Relaxed structures: HfSe2 on Mo0.75W0.25Se2

In the stack, the two sheets are strained by up to about 3% to share a cell.

The stack (Hf13Mo12Se58W4), relaxed in r2SCAN+rVV10:
87
Lattice="13.3812 0 0 -6.6906 11.5885 0 0 0 23.9285" pbc="T T F"
Se 0.001 1.933 7.015
Se 3.343 1.933 7.014
Se 6.692 1.932 7.017
Se 10.033 1.933 7.014
Se -1.673 4.829 7.014
Se 1.673 4.827 7.017
Se 5.018 4.828 7.014
Se 8.364 4.827 7.016
Se -3.343 7.726 7.015
Se -0.002 7.727 7.015
Se 3.347 7.725 7.016
Se 6.689 7.726 7.012
Se -5.018 10.623 7.011
Se -1.672 10.621 7.016
Se 1.672 10.622 7.013
Se 5.018 10.621 7.013
Mo 3.34 -0.001 8.66
Mo -1.675 2.904 8.662
W 1.671 2.898 8.662
Mo 5.018 2.903 8.663
W 8.363 2.897 8.664
Mo -3.34 5.792 8.664
Mo -0.006 5.791 8.664
Mo 3.351 5.789 8.664
Mo 6.686 5.79 8.662
Mo -5.016 8.698 8.658
W -1.671 8.693 8.662
Mo 1.673 8.696 8.663
W 5.019 8.689 8.658
Mo -6.687 11.586 8.658
Mo 0.006 11.586 8.664
Mo 3.339 11.584 8.661
Se -0.003 1.931 10.305
Se 3.339 1.934 10.308
Se 6.692 1.933 10.314
Se 10.033 1.929 10.309
Se -1.673 4.829 10.317
Se 1.67 4.825 10.314
Se 5.02 4.828 10.315
Se 8.365 4.827 10.312
Se -3.341 7.732 10.309
Se -0.001 7.727 10.314
Se 3.351 7.724 10.31
Se 6.693 7.727 10.302
Se -5.019 10.626 10.302
Se -1.674 10.624 10.31
Se 1.674 10.619 10.315
Se 5.018 10.616 10.301
Se 8.029 0.469 13.794
Se 4.43 1.356 13.796
Se 0.83 2.252 13.8
Se 10.605 3.144 13.793
Se 6.999 4.032 13.794
Se 3.398 4.926 13.793
Se -0.204 5.816 13.792
Se -3.808 6.703 13.797
Se 5.966 7.598 13.801
Se 2.366 8.492 13.795
Se -1.234 9.378 13.794
Se -4.835 10.27 13.805
Se 4.941 11.168 13.804
Hf 0.31 0.17 15.371
Hf 10.088 1.062 15.371
Hf 6.486 1.953 15.372
Hf 2.884 2.844 15.371
Hf -0.719 3.736 15.37
Hf 9.059 4.627 15.371
Hf 5.456 5.518 15.371
Hf 1.854 6.41 15.37
Hf -1.748 7.301 15.37
Hf 8.03 8.192 15.371
Hf 4.427 9.084 15.371
Hf 0.824 9.976 15.37
Hf -2.777 10.867 15.371
Se 2.37 0.764 16.946
Se 12.148 1.657 16.945
Se 8.545 2.547 16.946
Se 4.942 3.439 16.945
Se 1.34 4.331 16.946
Se -2.262 5.221 16.945
Se 7.515 6.112 16.946
Se 3.911 7.004 16.946
Se 0.31 7.895 16.945
Se -3.292 8.786 16.946
Se 6.486 9.678 16.946
Se 2.882 10.57 16.946
Se -0.72 11.461 16.946
